Relaxed structures: Fm-3m ScS(100) on I4/mmm In(001)

4 cells of ScS(100) on 5 of In(001), with [01-1] along [120]; the film is strained by +0.5% and +0.5% in the plane and +0.1% along its normal. The learned potential PET-MAD placed the film on the substrate, for up to three pairs of terminations. DFT then relaxed up to 6 Å on each side of the interface, with the rest of the substrate held and the rest of the film rigid, and the same atoms of each slab alone.

The interface (25 In, 20 S and 20 Sc atoms), relaxed in r2SCAN+rVV10:
65
Lattice="3.307 6.614 0 -6.614 3.307 0 0 0 35.84" pbc="T T F"
In -6.613 3.306 6.521
In -3.306 3.306 6.521
In 0.001 3.306 6.521
In -3.306 6.613 6.521
In 0.001 6.613 6.521
In -1.652 1.648 8.878
In -4.959 4.955 8.878
In -1.652 4.955 8.878
In 1.655 4.955 8.878
In -1.652 8.262 8.878
In 0 0 11.235
In -3.307 3.307 11.235
In 0 3.307 11.235
In -3.307 6.614 11.235
In 0 6.614 11.235
In -4.979 4.985 13.583
In -1.663 1.599 13.73
In 1.537 4.974 13.749
In -1.602 8.311 13.742
In -1.693 5.075 13.761
In -0.029 6.671 16.044
In -0.17 3.106 16.099
In -3.223 3.567 16.103
In -3.583 6.774 16.103
In -3.123 9.827 16.099
Sc -5.008 5 18.448
Sc -1.703 3.345 19.008
Sc -3.356 8.305 19.008
S -0.88 0.885 19.092
S -4.203 2.513 19.093
S 0.797 4.179 19.092
S -2.521 5.806 19.093
Sc -0.047 6.653 19.07
S -5.009 5 21.526
Sc -0.883 0.862 21.648
Sc -4.178 2.512 21.648
S -1.702 3.346 21.612
Sc 0.774 4.181 21.648
Sc -2.521 5.831 21.648
S -0.048 6.654 21.619
S -3.356 8.307 21.612
S -0.876 0.867 24.212
S -4.183 2.52 24.212
Sc -1.702 3.347 24.212
S 0.778 4.174 24.212
Sc -5.009 5 24.212
S -2.529 5.827 24.212
Sc -0.049 6.654 24.212
Sc -3.356 8.307 24.212
Sc -0.877 0.862 26.833
Sc -4.184 2.515 26.833
S -1.705 3.342 26.753
Sc 0.777 4.169 26.833
S -5.012 4.995 26.753
Sc -2.53 5.822 26.833
S -0.051 6.649 26.753
S -3.358 8.302 26.753
Sc -1.706 3.342 29.213
Sc -5.013 4.996 29.213
Sc -0.053 6.649 29.213
Sc -3.36 8.303 29.213
S -0.879 0.862 29.512
S -4.186 2.515 29.512
S 0.775 4.169 29.512
S -2.532 5.822 29.512

The strained slab of Fm-3m ScS(100) alone (20 S and 20 Sc atoms), relaxed in r2SCAN+rVV10:
40
Lattice="3.307 6.614 0 -6.614 3.307 0 0 0 24" pbc="T T F"
S -0.876 0.873 6.682
S -4.183 2.526 6.682
S 0.777 4.18 6.682
S -2.53 5.833 6.682
Sc -1.703 3.353 7.024
Sc -5.01 5.007 7.024
Sc -0.05 6.66 7.024
Sc -3.357 8.314 7.024
Sc -0.875 0.873 9.366
Sc -4.182 2.527 9.366
Sc 0.778 4.18 9.366
Sc -2.529 5.834 9.366
S -1.702 3.354 9.462
S -5.009 5.007 9.462
S -0.048 6.661 9.462
S -3.355 8.314 9.462
S -0.874 0.876 12.003
S -4.181 2.529 12.003
Sc -1.701 3.356 12.003
S 0.779 4.183 12.003
Sc -5.008 5.01 12.003
S -2.528 5.836 12.003
Sc -0.048 6.663 12.003
Sc -3.355 8.317 12.003
S -1.703 3.351 14.544
S -5.011 5.005 14.544
S -0.05 6.658 14.544
S -3.357 8.312 14.544
Sc -0.875 0.871 14.624
Sc -4.182 2.525 14.624
Sc 0.778 4.178 14.624
Sc -2.529 5.832 14.624
Sc -1.705 3.352 17.004
Sc -5.012 5.005 17.004
Sc -0.051 6.659 17.004
Sc -3.358 8.312 17.004
S -0.878 0.871 17.303
S -4.184 2.525 17.303
S 0.776 4.178 17.303
S -2.531 5.832 17.303
